Relaxed point defects in HoIrRhSi2 (P4/nmm)

Each is one defect in a periodic cell, named by the atoms that it adds and removes. Nearby atoms may have rearranged, and its site needn't be the most stable one. Unless it was free, the lattice is the bulk crystal's, which may come from another functional.

One interstitial H atom (HHo4Ir4Rh4Si8), relaxed in PBEsol with the lattice free:
21
Lattice="-4.0298 -4.0291 0 0 8.0582 0 0 20.1454 -9.8696" pbc="T T T"
Ir -3 19.173 -9.856
Ir -0.985 21.188 -9.861
Ir -3 23.202 -9.856
Ir -0.985 25.217 -9.855
Si -0.985 19.171 -8.571
Si -0.985 23.205 -8.571
Ho -2.953 13.13 -7.418
Ho -3.048 17.159 -7.418
H -0.985 17.159 -6.643
Si -0.985 15.085 -6.177
Si -0.985 19.233 -6.177
Rh -3 7.086 -4.916
Rh -0.985 9.101 -4.928
Rh -3 11.115 -4.916
Rh -0.985 13.13 -4.88
Si -3 5.072 -3.648
Si -3 9.101 -3.648
Ho -0.985 7.099 -2.445
Ho -0.985 11.102 -2.445
Si -3.004 1.042 -1.266
Si -2.997 5.072 -1.266
